Relaxed point defects in Ba4Sn3O10 (Cmce)

Each is one defect in a periodic cell, named by the atoms that it adds and removes. Nearby atoms may have rearranged, and its site needn't be the most stable one. Unless it was free, the lattice is the bulk crystal's, which may come from another functional.

F in place of one O atom (Ba24FO59Sn18, charge +1), relaxed in HSE06:
102
Lattice="-8.9747 -6.7122 0 8.9747 -6.7122 0 0 0 13.8413" pbc="T T T"
Sn -0.001 -0.011 0.007
O -4.356 -8.19 0.532
O -1.648 -8.231 0.517
O 1.646 -8.231 0.515
O 4.354 -8.189 0.534
O -1.354 -1.499 0.53
O 1.352 -1.499 0.531
Ba -0.001 -10.217 1.339
Ba -3.007 -3.557 1.554
Ba 3.004 -3.557 1.554
Ba -0.001 -6.26 1.892
O -0.002 -13.003 2.021
Ba -5.992 -6.282 1.965
O -2.937 -6.33 2.026
O 2.933 -6.33 2.026
Ba 5.989 -6.282 1.964
Sn -3.005 -8.538 2.142
Sn 3.001 -8.538 2.142
Sn -0.002 -1.825 2.137
O -3.082 -10.494 2.249
O 3.079 -10.494 2.248
O -0.001 -3.781 2.276
O 1.46 -8.421 3.447
O -1.469 -8.421 3.452
O -4.471 -8.211 3.482
O 4.463 -8.21 3.486
O -1.489 -1.541 3.466
O 1.483 -1.54 3.469
O -3.039 -3.755 4.683
O 3.035 -3.755 4.684
F -0.003 -10.464 4.827
Sn -5.987 -8.504 4.773
Sn 5.983 -8.504 4.772
Sn -0.002 -8.386 4.758
Ba -0.002 -13.094 4.937
O -6.003 -6.275 4.906
Ba -3.019 -6.268 4.943
O -0.002 -6.273 4.893
Ba 3.015 -6.268 4.943
O 6.001 -6.275 4.906
Ba -0.001 -3.551 5.339
Ba -3.095 -10.238 5.372
Ba 3.093 -10.238 5.373
O -4.644 -8.18 6.399
O -1.343 -8.201 6.353
O 1.341 -8.201 6.351
O 4.641 -8.18 6.4
O -1.622 -1.475 6.379
O 1.619 -1.474 6.38
Sn -6.001 -6.696 6.922
Sn -0.001 -6.707 6.947
Sn 5.999 -6.696 6.922
O -1.633 -11.912 7.444
O 1.632 -11.911 7.445
O -4.634 -5.21 7.445
O 4.633 -5.21 7.446
O -1.353 -5.227 7.452
O 1.351 -5.227 7.451
Ba -0.001 -9.884 8.547
Ba -2.986 -3.153 8.529
Ba 2.985 -3.153 8.528
O -5.995 -7.118 8.932
Ba -3.012 -7.125 8.904
O 0 -7.147 8.939
Ba 3.011 -7.125 8.904
O 5.993 -7.118 8.932
Ba 0 -0.418 8.899
Sn -5.983 -4.893 9.066
Sn -0.001 -4.894 9.073
Sn 5.982 -4.893 9.065
O -2.997 -9.642 9.192
O 2.996 -9.642 9.192
O -0.001 -2.936 9.193
O -1.494 -11.876 10.377
O 1.494 -11.875 10.379
O -4.491 -5.172 10.388
O -1.498 -5.186 10.379
O 1.498 -5.186 10.377
O 4.491 -5.172 10.389
O -0.001 -9.667 11.639
O -2.984 -2.945 11.58
O 2.983 -2.945 11.58
Sn -0.001 -11.632 11.697
Sn -2.987 -4.908 11.702
Sn 2.986 -4.908 11.702
O -2.995 -7.133 11.825
Ba -0.001 -7.139 11.841
O 2.994 -7.133 11.825
O 0 -0.413 11.829
Ba -5.984 -7.137 11.871
Ba 5.982 -7.137 11.87
Ba -3.01 -9.879 12.227
Ba 3.008 -9.879 12.226
Ba -0.001 -3.162 12.25
O -1.357 -11.944 13.318
O 1.354 -11.944 13.319
O -4.331 -5.224 13.325
O -1.626 -5.239 13.319
O 1.624 -5.239 13.318
O 4.329 -5.224 13.325
Sn -2.988 -6.725 13.839
Sn 2.987 -6.725 13.839

F in place of one O atom (Ba24FO59Sn18, atomic moments summing to 0.8 μB), relaxed in HSE06:
102
Lattice="-8.9747 -6.7122 0 8.9747 -6.7122 0 0 0 13.8413" pbc="T T T"
Sn -2.985 -6.712 0.007
Sn 2.983 -6.711 0.007
O -4.351 -8.183 0.537
O -1.643 -8.215 0.54
O 1.64 -8.214 0.538
O 4.349 -8.182 0.538
O -1.356 -1.543 0.504
O 1.353 -1.542 0.506
Ba 0 -10.259 1.385
Ba -3.017 -3.559 1.577
Ba 3.013 -3.559 1.577
O -0.003 -13.076 1.985
Ba -6.002 -6.279 1.976
O -2.967 -6.296 2.022
Ba -0.002 -6.314 2.015
O 2.964 -6.295 2.021
Ba 5.998 -6.28 1.975
Sn -0.002 -1.854 2.123
Sn -3.006 -8.523 2.158
Sn 3.002 -8.521 2.158
O -3.101 -10.481 2.26
O 3.1 -10.479 2.259
O -0.002 -3.807 2.299
O -1.524 -8.3 3.505
O 1.518 -8.292 3.503
O -4.5 -8.202 3.474
O 4.493 -8.2 3.477
O -1.488 -1.561 3.46
O 1.482 -1.559 3.462
F 0.029 -10.788 3.977
O -3.047 -3.763 4.683
O 3.041 -3.763 4.685
Sn -0.001 -8.562 4.826
Sn -5.996 -8.511 4.777
Sn 5.991 -8.512 4.777
Ba -0.002 -13.119 4.912
O -6.019 -6.278 4.909
O -0.003 -6.318 4.922
O 6.016 -6.277 4.909
Ba -2.982 -6.295 4.967
Ba 2.978 -6.295 4.968
Ba -3.104 -10.238 5.359
Ba 3.097 -10.241 5.352
Ba -0.002 -3.57 5.355
O -4.654 -8.184 6.399
O 4.65 -8.183 6.398
O -1.623 -1.485 6.387
O 1.618 -1.484 6.388
O -1.432 -8.109 6.544
O 1.426 -8.111 6.541
Sn -6.008 -6.692 6.918
Sn 6.004 -6.692 6.918
Sn -0.002 -6.686 6.952
O -1.631 -11.895 7.436
O 1.628 -11.894 7.438
O -4.641 -5.209 7.448
O 4.638 -5.208 7.448
O -1.345 -5.159 7.462
O 1.341 -5.16 7.461
Ba -0.002 -9.829 8.546
Ba -2.987 -3.149 8.536
Ba 2.983 -3.149 8.538
O -6.014 -7.116 8.925
Ba -2.98 -7.131 8.869
Ba 2.977 -7.131 8.869
O 6.012 -7.115 8.925
Ba -0.001 -0.402 8.898
O -0.001 -7.075 8.984
Sn -5.987 -4.892 9.067
Sn -0.001 -4.867 9.083
Sn 5.985 -4.893 9.067
O -3.01 -9.646 9.224
O 3.01 -9.646 9.225
O -0.001 -2.907 9.242
O -1.492 -11.879 10.381
O 1.492 -11.879 10.383
O -4.496 -5.202 10.382
O -1.505 -5.15 10.391
O 1.505 -5.15 10.389
O 4.495 -5.201 10.383
O -0.001 -9.659 11.621
O -3.043 -2.943 11.568
O 3.041 -2.942 11.568
Sn -0.001 -11.626 11.701
Sn -3.004 -4.906 11.7
Sn 3.002 -4.906 11.7
O -2.985 -7.134 11.835
O 2.984 -7.134 11.835
O -0.001 -0.424 11.811
Ba -5.973 -7.139 11.87
Ba -0.001 -7.118 11.862
Ba 5.97 -7.139 11.87
Ba -3.012 -9.867 12.227
Ba 3.01 -9.867 12.227
Ba -0.002 -3.178 12.244
O -1.355 -11.964 13.313
O 1.352 -11.964 13.314
O -4.347 -5.227 13.318
O -1.641 -5.218 13.311
O 1.638 -5.217 13.31
O 4.345 -5.226 13.318
Sn -0.002 -0.048 13.826

F in place of one O atom (Ba24FO59Sn18, charge -1), loosely relaxed in HSE06:
102
Lattice="-8.9747 -6.7122 0 8.9747 -6.7122 0 0 0 13.8413" pbc="T T T"
Sn -2.985 -6.727 0.042
Sn 2.961 -6.587 0.033
O 1.611 -8.091 0.51
O 4.379 -7.986 0.516
O -1.342 -1.584 0.479
O 1.373 -1.452 0.545
O -4.31 -8.232 0.573
O -1.615 -8.193 0.581
Ba 0.031 -10.256 1.418
Ba -3.02 -3.519 1.518
O 3.219 -10.341 1.597
Ba 2.957 -3.482 1.612
O -0.138 -13.063 1.97
O -2.995 -6.282 2.049
Ba 5.986 -6.264 1.993
Sn 2.958 -8.468 2.133
Ba -6.034 -6.158 2.06
O 2.917 -6.235 2.068
Sn -0.013 -1.807 2.149
Sn -2.958 -8.53 2.208
Ba -0.021 -6.315 2.196
O -2.908 -10.493 2.328
O 0.098 -3.751 2.295
O 1.441 -8.404 3.467
O -4.49 -8.297 3.497
O 4.431 -8.25 3.469
O -1.537 -1.574 3.453
O 1.457 -1.434 3.495
F 1.408 -11.298 3.581
O -1.487 -8.225 3.553
O -3.139 -3.748 4.726
O 2.956 -3.733 4.7
Sn -6.014 -8.479 4.8
Sn 5.944 -8.498 4.774
Ba 0.009 -12.969 4.919
Sn -0.07 -9.056 4.86
Ba 2.86 -6.299 4.933
O 5.989 -6.274 4.897
O 0.006 -6.019 4.902
O -5.863 -6.34 4.976
Ba -2.953 -6.289 4.971
Ba -3.214 -10.236 5.42
Ba -0.003 -3.488 5.381
Ba 3.089 -10.255 5.53
O 1.317 -8.187 6.363
O -1.434 -8.137 6.443
O 4.592 -8.133 6.392
O -1.677 -1.477 6.395
O 1.577 -1.423 6.405
O -4.69 -8.27 6.499
Sn -0.029 -6.699 6.8
Sn 5.971 -6.681 6.915
Sn -5.988 -6.721 6.976
O -1.638 -11.913 7.439
O 1.635 -11.912 7.439
O -1.383 -5.203 7.45
O 1.351 -5.224 7.448
O -4.625 -5.244 7.503
O 4.629 -5.18 7.462
Ba -0.025 -9.816 8.524
Ba -2.981 -3.159 8.522
Ba 2.933 -3.158 8.559
Ba -2.959 -7.139 8.869
O -0.009 -7.111 8.891
Ba 2.957 -7.117 8.881
O 5.974 -7.11 8.929
Ba -0.016 -0.417 8.891
O 3.018 -9.63 9.024
O -6.052 -7.112 8.983
Sn -0.017 -4.939 9.038
Sn -5.996 -4.872 9.095
Sn 5.985 -4.892 9.074
O -2.939 -9.646 9.224
O -0.034 -2.96 9.169
O -1.496 -11.91 10.378
O 1.464 -11.805 10.382
O -4.508 -5.184 10.4
O -1.507 -5.174 10.391
O 1.48 -5.168 10.374
O 4.487 -5.16 10.386
O 2.973 -2.895 11.479
Sn -0.024 -11.609 11.703
O -0.097 -9.644 11.702
Sn -3.008 -4.934 11.706
Sn 2.976 -4.852 11.681
O -3.019 -2.96 11.65
O 0.015 -0.424 11.802
O -2.978 -7.151 11.856
Ba -5.997 -7.117 11.884
Ba 0.015 -7.115 11.934
O 2.986 -7.057 11.862
Ba 5.911 -7.133 11.893
Ba -0.05 -3.181 12.223
Ba -2.992 -9.853 12.253
Ba 3.04 -9.88 12.603
O -1.399 -11.987 13.292
O 1.304 -11.937 13.327
O -4.353 -5.274 13.311
O -1.655 -5.223 13.323
O 1.62 -5.119 13.291
O 4.309 -5.095 13.326
Sn -0.036 -0.045 13.815

Te in place of one Sn atom (Ba24O60Sn17Te, charge +2), loosely relaxed in r2SCAN:
102
Lattice="-8.9747 -6.7122 0 8.9747 -6.7122 0 0 0 13.8413" pbc="T T T"
Sn 0 -13.423 0.03
Sn -2.982 -6.709 0.006
Sn 2.983 -6.709 0.007
O -4.355 -8.208 0.511
O -1.629 -8.21 0.504
O 1.629 -8.21 0.505
O 4.356 -8.208 0.512
O -1.363 -1.452 0.491
O 1.363 -1.453 0.49
Ba -2.993 -3.559 1.605
Ba 2.994 -3.557 1.605
Ba 0 -10.209 1.676
O 0.001 -12.943 1.988
Ba -5.936 -6.308 2.019
O -2.993 -6.304 2.029
Ba 0 -6.296 1.965
O 2.993 -6.304 2.03
Ba 5.936 -6.307 2.02
Sn -2.993 -8.534 2.137
Sn 2.993 -8.534 2.137
Sn 0 -1.819 2.146
O -2.973 -10.505 2.229
O 2.973 -10.505 2.229
O 0 -3.777 2.219
O -1.487 -8.271 3.448
O 1.487 -8.271 3.448
O -1.496 -1.509 3.444
O 1.497 -1.509 3.444
O -4.481 -8.282 3.474
O 4.48 -8.282 3.475
O 0 -10.483 4.695
O -2.947 -3.781 4.656
O 2.947 -3.781 4.657
Sn -5.993 -8.528 4.787
Sn 0 -8.512 4.785
Sn 5.994 -8.528 4.787
Ba 0 -12.994 4.936
O -5.972 -6.3 4.899
O 0 -6.299 4.899
O 5.972 -6.3 4.899
Ba -2.984 -6.295 4.958
Ba 2.984 -6.295 4.96
Ba -3.001 -10.254 5.308
Ba 3.002 -10.254 5.308
Ba 0.001 -3.56 5.33
O -4.636 -8.215 6.427
O -1.363 -8.198 6.41
O 1.364 -8.198 6.41
O 4.637 -8.216 6.427
O -1.619 -1.474 6.417
O 1.62 -1.473 6.417
Sn -5.972 -6.697 6.922
Sn 0.001 -6.696 6.925
Sn 5.973 -6.698 6.921
O -1.638 -11.908 7.443
O 1.638 -11.908 7.443
O -1.361 -5.205 7.447
O 1.362 -5.205 7.448
O -4.62 -5.196 7.457
O 4.621 -5.198 7.457
Ba 0 -9.874 8.339
Ba -2.968 -3.162 8.481
Ba 2.97 -3.161 8.481
Ba 0 -0.472 8.738
Ba -2.98 -7.14 8.882
O 0 -7.128 8.948
Ba 2.98 -7.14 8.882
O -6.021 -7.08 8.962
O 6.023 -7.08 8.962
Sn -5.985 -4.885 9.062
Sn 0.001 -4.903 9.074
Sn 5.986 -4.885 9.062
O 0.001 -2.935 9.222
O -2.897 -9.649 9.268
O 2.894 -9.649 9.271
O -1.375 -11.894 10.39
O 1.376 -11.9 10.39
O -4.546 -5.174 10.427
O -1.494 -5.19 10.396
O 1.495 -5.191 10.396
O 4.547 -5.175 10.427
O 0.005 -9.83 11.635
O -3.015 -2.94 11.583
O 3.016 -2.94 11.582
Te 0 -11.681 11.661
Sn -2.998 -4.909 11.697
Sn 2.999 -4.909 11.697
O -3.004 -7.131 11.819
O 3.005 -7.131 11.82
O 0 -0.287 11.795
Ba -5.925 -7.165 11.869
Ba 0 -7.169 11.864
Ba 5.928 -7.163 11.868
Ba -3.074 -9.851 12.286
Ba 3.076 -9.85 12.287
Ba 0 -3.204 12.265
O 1.298 -11.884 13.15
O -1.295 -11.881 13.152
O -4.352 -5.221 13.339
O -1.617 -5.226 13.308
O 1.619 -5.226 13.308
O 4.353 -5.221 13.339

Te in place of one Sn atom (Ba24O60Sn17Te), loosely relaxed in r2SCAN:
102
Lattice="-8.9747 -6.7122 0 8.9747 -6.7122 0 0 0 13.8413" pbc="T T T"
Sn -2.965 -6.731 0.005
O -1.624 -8.252 0.513
O 1.632 -8.286 0.506
O -4.344 -8.224 0.513
O 4.346 -8.23 0.512
O 1.353 -1.551 0.516
O -1.35 -1.491 0.484
Ba 0.008 -10.323 1.648
Ba -2.964 -3.568 1.63
Ba 2.976 -3.564 1.609
Ba 5.999 -6.3 1.925
Ba -5.983 -6.301 1.951
O -2.954 -6.322 2.024
Ba 0.001 -6.318 1.96
O 2.935 -6.331 2.015
O -0.015 -13.058 2.059
Sn -2.992 -8.546 2.145
Sn -0.009 -1.818 2.111
Sn 2.999 -8.546 2.154
O -0.041 -3.798 2.244
O -3.016 -10.511 2.306
O 3.067 -10.505 2.348
O -4.471 -8.263 3.481
O -1.5 -8.273 3.469
O 1.486 -8.295 3.459
O 4.477 -8.206 3.476
O -1.509 -1.587 3.453
O 1.479 -1.605 3.471
O -0.024 -10.506 4.714
O -3.044 -3.782 4.673
O 3.016 -3.792 4.675
Sn -5.985 -8.532 4.778
Sn -0.005 -8.534 4.781
Sn 5.977 -8.522 4.778
Ba -0.001 -13.035 4.92
O -5.993 -6.313 4.903
O 0.002 -6.299 4.876
O 6.008 -6.291 4.912
Ba -3.006 -6.301 4.954
Ba 2.998 -6.3 4.956
Ba -3.013 -10.272 5.287
Ba 3.017 -10.276 5.302
Ba -0.001 -3.542 5.284
O -4.636 -8.215 6.424
O -1.366 -8.192 6.405
O 1.357 -8.199 6.4
O 4.629 -8.202 6.413
O -1.627 -1.5 6.408
O 1.623 -1.502 6.413
Sn -5.994 -6.714 6.924
Sn -0.001 -6.682 6.899
Sn 5.994 -6.709 6.925
O 1.657 -11.892 7.403
O -1.363 -5.195 7.414
O 1.358 -5.187 7.412
O -1.641 -11.908 7.467
O -4.593 -5.252 7.453
O 4.601 -5.242 7.451
Ba -0.003 -9.867 8.299
Ba 2.987 -3.155 8.48
Ba -2.985 -3.15 8.485
Ba -2.991 -7.149 8.892
O 0.004 -7.094 8.92
Ba 2.992 -7.136 8.894
Ba 0.005 -0.433 8.894
O -6.052 -7.091 8.96
O 6.018 -7.111 8.953
Sn -5.962 -4.876 9.042
Sn -0.003 -4.878 9.047
O 3.096 -9.631 9.142
Sn 5.95 -4.905 9.066
O -3.09 -9.66 9.175
O -0.012 -2.919 9.184
O 1.368 -11.713 10.262
O -1.525 -5.172 10.344
O -1.476 -11.916 10.415
O 1.514 -5.156 10.352
O -4.57 -5.205 10.458
O 4.536 -5.223 10.454
O -0.329 -9.54 11.155
Te -0.044 -11.381 11.587
O -3.06 -2.954 11.622
O 3.038 -2.948 11.624
Sn -2.99 -4.923 11.696
Sn 2.982 -4.92 11.706
O 2.961 -7.154 11.819
O -2.99 -7.135 11.819
Ba -0.008 -7.083 11.82
O 0.049 -0.469 11.816
Ba 6.02 -7.151 11.943
Ba -6.023 -7.13 11.926
Ba -3.114 -9.869 12.307
Ba 0.003 -3.147 12.32
Ba 3.109 -9.927 12.373
O -1.6 -5.25 13.301
O 1.604 -5.243 13.315
O -4.307 -5.222 13.362
O 4.318 -5.248 13.354
O -1.457 -11.962 13.482
O 1.585 -12.047 13.636
Sn 0.041 -13.372 13.813
Sn 2.956 -6.745 13.84

Te in place of one Sn atom (Ba24O60Sn17Te, charge +1, atomic moments summing to 0.9 μB), loosely relaxed in r2SCAN:
102
Lattice="-8.9747 -6.7122 0 8.9747 -6.7122 0 0 0 13.8413" pbc="T T T"
Sn -2.989 -6.719 0.008
Sn 2.98 -6.719 0.006
Sn 0.001 -0.014 0.001
O -4.356 -8.221 0.514
O -1.633 -8.221 0.516
O 1.628 -8.224 0.516
O 4.349 -8.219 0.508
O -1.362 -1.496 0.514
O 1.363 -1.496 0.515
Ba -0.004 -10.26 1.647
Ba -2.987 -3.565 1.603
Ba 2.983 -3.563 1.603
O 0 -12.999 2.005
Ba -5.97 -6.315 1.988
O -2.994 -6.313 2.031
Ba -0.003 -6.308 1.974
O 2.986 -6.314 2.029
Ba 5.965 -6.313 1.981
Sn -2.996 -8.543 2.143
Sn 2.993 -8.545 2.141
Sn -0.001 -1.827 2.144
O -2.989 -10.512 2.264
O 2.994 -10.513 2.264
O -0.005 -3.793 2.261
O -4.487 -8.28 3.473
O -1.496 -8.272 3.459
O 1.494 -8.282 3.461
O 4.486 -8.275 3.466
O -1.496 -1.532 3.458
O 1.491 -1.534 3.462
O -0.01 -10.498 4.694
O -2.966 -3.791 4.661
O 2.96 -3.793 4.661
Sn -5.994 -8.539 4.787
Sn -0.003 -8.527 4.782
Sn 5.988 -8.536 4.783
Ba -0.004 -13.017 4.937
O -5.979 -6.306 4.899
O 0.002 -6.311 4.897
O 5.976 -6.303 4.898
Ba -2.995 -6.305 4.959
Ba 2.99 -6.306 4.953
Ba -3.005 -10.268 5.306
Ba 3.001 -10.266 5.31
Ba -0.004 -3.562 5.328
O -4.639 -8.222 6.421
O -1.366 -8.211 6.411
O 1.357 -8.215 6.413
O 4.629 -8.218 6.413
O -1.625 -1.489 6.414
O 1.616 -1.489 6.415
Sn -5.986 -6.71 6.92
Sn -0.003 -6.708 6.921
Sn 5.978 -6.71 6.918
O -1.642 -11.915 7.436
O 1.641 -11.905 7.427
O -4.612 -5.225 7.445
O -1.365 -5.216 7.434
O 1.357 -5.214 7.442
O 4.611 -5.216 7.438
Ba -0.01 -9.883 8.351
Ba -2.985 -3.157 8.49
Ba 2.969 -3.16 8.491
Ba -0.005 -0.445 8.823
Ba -2.992 -7.136 8.887
O -0.006 -7.128 8.945
Ba 2.979 -7.134 8.887
O 6.005 -7.105 8.95
O -6.03 -7.101 8.953
Sn -5.97 -4.883 9.049
Sn -0.01 -4.899 9.063
Sn 5.96 -4.888 9.051
O -2.978 -9.642 9.21
O 3.011 -9.637 9.207
O -0.01 -2.932 9.183
O -1.46 -11.86 10.384
O 1.419 -11.817 10.354
O -4.537 -5.199 10.422
O -1.512 -5.174 10.379
O 1.478 -5.168 10.397
O 4.501 -5.188 10.399
O -0.036 -9.697 11.594
O -3.041 -2.943 11.592
O 3.024 -2.94 11.59
Te -0.01 -11.59 11.672
Sn -3.003 -4.914 11.701
Sn 2.986 -4.91 11.701
O -2.996 -7.137 11.823
O 2.981 -7.135 11.821
O 0.003 -0.466 11.822
Ba -5.976 -7.147 11.879
Ba -0.008 -7.114 11.869
Ba 5.958 -7.15 11.875
Ba -3.078 -9.86 12.284
Ba 3.076 -9.864 12.285
Ba -0.005 -3.19 12.263
O -1.378 -11.928 13.316
O 1.367 -11.914 13.311
O -4.352 -5.229 13.34
O -1.628 -5.228 13.317
O 1.619 -5.227 13.325
O 4.344 -5.228 13.332

Te in place of one Sn atom (Ba24O60Sn17Te, charge +2), relaxed in HSE06:
102
Lattice="-8.9747 -6.7122 0 8.9747 -6.7122 0 0 0 13.8413" pbc="T T T"
Sn 0 -13.416 0.031
Sn -2.981 -6.711 0.009
Sn 2.982 -6.711 0.009
O -4.345 -8.205 0.527
O -1.633 -8.204 0.522
O 1.634 -8.203 0.522
O 4.345 -8.205 0.528
O -1.356 -1.435 0.507
O 1.356 -1.436 0.507
Ba -2.991 -3.555 1.611
Ba 2.992 -3.554 1.612
Ba 0 -10.193 1.693
O 0.001 -12.925 1.979
Ba -5.929 -6.297 2.03
O -2.993 -6.298 2.021
Ba 0 -6.276 1.974
O 2.994 -6.298 2.022
Ba 5.93 -6.297 2.03
Sn -2.992 -8.526 2.144
Sn 2.993 -8.526 2.143
O 0 -3.748 2.235
Sn 0 -1.797 2.153
O -2.973 -10.49 2.253
O 2.973 -10.49 2.253
O -1.497 -1.485 3.446
O 1.498 -1.486 3.446
O -4.48 -8.269 3.477
O -1.49 -8.252 3.453
O 1.49 -8.252 3.453
O 4.48 -8.269 3.478
O -2.943 -3.763 4.647
O 2.944 -3.763 4.648
O 0 -10.462 4.686
Sn -5.994 -8.516 4.785
Sn 0 -8.497 4.781
Sn 5.994 -8.516 4.785
Ba 0 -12.979 4.932
O -5.968 -6.29 4.91
O 0.001 -6.292 4.909
O 5.969 -6.29 4.91
Ba -2.98 -6.283 4.951
Ba 2.981 -6.283 4.952
Ba -2.999 -10.246 5.307
Ba 3 -10.246 5.306
Ba 0.001 -3.557 5.33
O -4.645 -8.209 6.416
O -1.356 -8.189 6.399
O 1.357 -8.19 6.399
O 4.646 -8.21 6.416
O -1.623 -1.465 6.403
O 1.624 -1.465 6.403
Sn -5.973 -6.697 6.92
Sn 0 -6.696 6.925
Sn 5.974 -6.698 6.92
O -1.641 -11.918 7.456
O 1.642 -11.918 7.456
O -4.626 -5.204 7.465
O -1.353 -5.214 7.459
O 1.354 -5.214 7.459
O 4.627 -5.205 7.464
Ba 0.001 -9.876 8.333
Ba -2.961 -3.172 8.475
Ba 2.963 -3.172 8.476
Ba 0 -0.491 8.743
Ba -2.974 -7.158 8.887
Ba 2.975 -7.158 8.888
O -6.018 -7.092 8.949
O 0 -7.136 8.938
O 6.02 -7.091 8.949
Sn -5.983 -4.899 9.06
Sn 0.001 -4.919 9.08
Sn 5.984 -4.899 9.06
O 0.001 -2.958 9.228
O -2.898 -9.67 9.265
O 2.896 -9.671 9.267
O -1.374 -11.913 10.384
O 1.374 -11.918 10.383
O -4.548 -5.191 10.424
O -1.501 -5.21 10.389
O 1.501 -5.21 10.389
O 4.549 -5.192 10.424
O 0.003 -9.846 11.616
O -3.015 -2.959 11.566
O 3.015 -2.959 11.566
Te 0.001 -11.697 11.652
Sn -2.999 -4.922 11.693
Sn 3 -4.922 11.692
O -3.005 -7.141 11.831
O 3.006 -7.141 11.832
O -0.001 -0.289 11.806
Ba -5.92 -7.178 11.867
Ba 0.001 -7.165 11.865
Ba 5.922 -7.178 11.868
Ba -3.083 -9.856 12.279
Ba 3.083 -9.855 12.279
Ba 0 -3.222 12.264
O -1.285 -11.883 13.134
O 1.288 -11.886 13.133
O -4.342 -5.228 13.326
O -1.626 -5.232 13.297
O 1.628 -5.232 13.297
O 4.343 -5.228 13.327

Te in place of one Sn atom (Ba24O60Sn17Te, charge +1, atomic moments summing to 0.9 μB), relaxed in HSE06:
102
Lattice="-8.9747 -6.7122 0 8.9747 -6.7122 0 0 0 13.8413" pbc="T T T"
Sn -2.986 -6.72 0.01
Sn 2.978 -6.719 0.009
Sn -0.001 -0.017 0.002
O -4.345 -8.216 0.529
O -1.638 -8.214 0.531
O 1.632 -8.216 0.531
O 4.339 -8.214 0.525
O -1.358 -1.488 0.53
O 1.356 -1.486 0.531
Ba -0.004 -10.251 1.649
Ba -2.987 -3.56 1.613
Ba 2.981 -3.559 1.612
O -0.001 -12.991 1.995
Ba -5.968 -6.299 1.992
O -2.994 -6.304 2.02
Ba -0.003 -6.291 1.979
O 2.987 -6.304 2.019
Ba 5.965 -6.299 1.988
Sn -2.995 -8.531 2.148
Sn 2.991 -8.532 2.146
Sn -0.002 -1.811 2.149
O -2.986 -10.494 2.279
O 2.989 -10.494 2.28
O -0.004 -3.77 2.275
O -4.487 -8.263 3.472
O -1.497 -8.251 3.46
O 1.494 -8.259 3.462
O 4.485 -8.258 3.466
O -1.499 -1.513 3.458
O 1.494 -1.515 3.459
O -2.971 -3.773 4.648
O 2.963 -3.774 4.648
O -0.009 -10.477 4.676
Sn -5.993 -8.525 4.782
Sn -0.003 -8.513 4.777
Sn 5.987 -8.523 4.779
Ba -0.003 -13.002 4.93
O -5.978 -6.295 4.909
O 0.001 -6.302 4.906
Ba 2.988 -6.292 4.948
O 5.976 -6.293 4.908
Ba -2.994 -6.292 4.953
Ba -3.005 -10.261 5.299
Ba 2.999 -10.26 5.302
Ba -0.005 -3.557 5.321
O -4.649 -8.214 6.408
O -1.357 -8.202 6.398
O 1.348 -8.205 6.4
O 4.639 -8.21 6.4
O -1.63 -1.481 6.398
O 1.621 -1.481 6.398
Sn -5.99 -6.709 6.919
Sn -0.003 -6.705 6.921
Sn 5.981 -6.709 6.917
O 1.643 -11.913 7.444
O -1.358 -5.224 7.449
O -1.645 -11.922 7.452
O -4.623 -5.232 7.458
O 1.351 -5.222 7.455
O 4.619 -5.224 7.45
Ba -0.01 -9.884 8.339
Ba -2.984 -3.164 8.487
Ba 2.968 -3.168 8.486
Ba -0.005 -0.469 8.825
Ba -2.989 -7.153 8.892
Ba 2.979 -7.152 8.893
O -6.032 -7.11 8.943
O -0.005 -7.134 8.936
O 6.008 -7.111 8.94
Sn -5.972 -4.896 9.053
Sn -0.008 -4.913 9.068
Sn 5.96 -4.899 9.053
O -2.984 -9.661 9.218
O 3.007 -9.658 9.216
O -0.008 -2.954 9.198
O -1.456 -11.871 10.384
O 1.416 -11.833 10.359
O -4.54 -5.219 10.421
O -1.513 -5.194 10.378
O 1.484 -5.19 10.393
O 4.507 -5.209 10.401
O -0.032 -9.724 11.586
O -3.045 -2.963 11.579
O 3.029 -2.96 11.577
Te -0.012 -11.609 11.666
Sn -3.004 -4.927 11.696
Sn 2.989 -4.924 11.696
O -2.996 -7.147 11.836
O 2.983 -7.145 11.834
O 0.003 -0.471 11.833
Ba -5.972 -7.167 11.877
Ba 5.957 -7.168 11.874
Ba -0.007 -7.122 11.866
Ba -3.087 -9.866 12.288
Ba 3.085 -9.868 12.29
Ba -0.005 -3.194 12.266
O -1.366 -11.934 13.296
O 1.355 -11.923 13.292
O -4.343 -5.236 13.328
O -1.634 -5.235 13.304
O 1.626 -5.233 13.309
O 4.335 -5.236 13.321
